Relaxed structures: Fm-3m CoSi2(110) on Pm-3m SrTiO3(110)

1 cell of CoSi2(110) on 1 of SrTiO3(110), with [1-10] along [001]; the film is strained by +4.0% and +4.0% in the plane and −4.3% along its normal. The learned potential PET-MAD placed the film on the substrate, for up to three pairs of terminations. DFT then relaxed up to 6 Å on each side of the interface, with the rest of the substrate held and the rest of the film rigid, and the same atoms of each slab alone.

The interface (7 Co, 21 O, 14 Si, 7 Sr and 7 Ti atoms), relaxed in r2SCAN+rVV10:
56
Lattice="3.902 0 0 0 5.5182 0 0 0 44.8" pbc="T T F"
O 1.954 4.438 7.078
O 0.002 2.602 7.984
Ti 1.952 3.034 8.107
Sr 0.001 0.075 8.16
O 1.952 1.203 9.397
O 1.95 3.964 9.657
Ti 1.953 0.065 10.884
Sr 0.001 2.793 10.93
O 0 5.502 10.892
O 1.951 1.38 12.277
O 1.951 4.139 12.277
Sr 0 0 13.656
O 0 2.759 13.656
Ti 1.951 2.759 13.656
O 1.951 1.38 15.036
O 1.951 4.139 15.036
O 0 0 16.415
Ti 1.951 0 16.415
Sr 0 2.759 16.415
O 1.951 1.38 17.795
O 1.951 4.139 17.795
Sr 0 0 19.174
O 0 2.759 19.174
Ti 1.951 2.759 19.174
O 1.951 4.216 20.501
O 1.951 1.45 20.636
Sr 0.001 2.735 21.915
Ti 1.952 5.477 21.92
O 0.001 0.032 21.953
O 1.952 4.008 23.184
O 1.952 1.291 23.499
Sr 0.001 5.462 24.562
Ti 1.952 2.749 24.725
O 0.001 2.842 24.803
O 1.952 4.524 25.724
Co 0.002 2.445 26.881
Si 1.953 1.34 27.165
Si 1.953 3.881 27.251
Si 0.002 4.028 28.836
Si 0.002 1.198 28.857
Co 1.953 5.381 28.852
Si 1.954 1.305 30.669
Co 0.003 2.633 30.652
Si 1.954 3.95 30.681
Si 0.002 1.175 32.476
Si 0.003 4.088 32.476
Co 1.954 5.39 32.477
Si 1.953 1.327 34.257
Co 0.001 2.631 34.255
Si 1.953 3.94 34.258
Si 0.004 1.183 36.064
Si 0.005 4.086 36.064
Co 1.955 5.392 36.083
Si 1.953 1.415 37.758
Co 0.003 2.634 37.774
Si 1.955 3.853 37.755

The strained slab of Fm-3m CoSi2(110) alone (7 Co and 14 Si atoms), relaxed in r2SCAN+rVV10:
21
Lattice="3.902 0 0 0 5.5182 0 0 0 24" pbc="T T F"
Co 0.004 2.621 6.617
Si 1.955 1.383 6.694
Si 1.955 3.859 6.694
Si 0.004 1.196 8.386
Si 0.004 4.045 8.386
Co 1.955 5.38 8.36
Si 1.955 1.304 10.196
Co 0.004 2.62 10.201
Si 1.955 3.936 10.195
Si 0.003 1.163 12.002
Si 0.004 4.077 12.002
Co 1.955 5.378 12.002
Si 1.954 1.315 13.782
Co 0.002 2.62 13.78
Si 1.954 3.929 13.783
Si 0.005 1.171 15.59
Si 0.006 4.074 15.589
Co 1.956 5.38 15.608
Si 1.954 1.403 17.284
Co 0.004 2.623 17.3
Si 1.956 3.841 17.28
